Relaxed surfaces of GeP3 (R-3m)

Miller indices refer to the conventional cell with roughly a = 7.0 Å, c = 9.7 Å. A slab's termination, or an adsorbate's site, needn't be the most stable one. Unless it was free, the lattice is the bulk crystal's, which may come from another functional.

A (0001) slab (8 Ge and 24 P atoms), relaxed in r2SCAN+D4:
32
Lattice="7.0397 0 0 -3.5199 6.0966 0 0 0 25.2009" pbc="T T F"
Ge 0 0 6.991
P -1.708 3.078 7.154
P 1.708 3.078 7.154
P 0 6.037 7.154
P 0 2.141 8.221
P -1.665 5.026 8.221
P 1.665 5.026 8.221
Ge 3.52 2.032 8.382
Ge 0 4.064 10.27
P 1.856 1.071 10.442
P 5.184 1.071 10.442
P 3.52 3.954 10.442
P 3.52 0.098 11.526
P 1.845 2.999 11.526
P 5.195 2.999 11.526
Ge 0 0 11.629
Ge 3.52 2.032 13.572
P 0 1.934 13.675
P -1.845 5.13 13.675
P 1.845 5.13 13.675
P 1.664 0.961 14.759
P 5.375 0.961 14.759
P 3.52 4.175 14.759
Ge 0 4.064 14.931
Ge 0 0 16.819
P -1.665 3.103 16.98
P 1.665 3.103 16.98
P 0 5.987 16.98
P 0 2.092 18.047
P -1.708 5.051 18.047
P 1.708 5.051 18.047
Ge 3.52 2.032 18.21

A (10-14) slab (10 Ge and 30 P atoms), relaxed in r2SCAN+D4:
40
Lattice="7.0397 0 0 0 8.7759 0 0 0 24.8129" pbc="T T F"
P 1.827 3.829 7.068
P 5.213 3.829 7.068
P 3.52 5.02 7.81
Ge 0 0.886 7.926
Ge 0 5.055 8.031
P 3.52 1.031 8.055
P 1.832 2.326 8.697
P 5.207 2.326 8.697
P 1.676 6.997 9.295
P 5.364 6.997 9.295
P 0 8.279 9.937
Ge 3.52 8.417 10.004
Ge 3.52 4.14 10.164
P 0 4.305 10.365
P 1.706 5.582 10.993
P 5.334 5.582 10.993
P 1.863 1.305 11.539
P 5.177 1.305 11.539
P 3.52 2.63 12.166
Ge 0 2.698 12.288
Ge 0 7.299 12.525
P 3.52 7.367 12.647
P 1.863 8.692 13.274
P 5.177 8.692 13.274
P 1.706 4.415 13.819
P 5.334 4.415 13.819
P 0 5.692 14.448
Ge 3.52 5.857 14.649
Ge 3.52 1.58 14.809
P 0 1.718 14.876
P 1.676 3 15.518
P 5.364 3 15.518
P 1.832 7.671 16.116
P 5.207 7.671 16.116
P 3.52 0.19 16.758
Ge 0 4.942 16.782
Ge 0 0.335 16.887
P 3.52 4.977 17.003
P 1.827 6.168 17.745
P 5.213 6.168 17.745
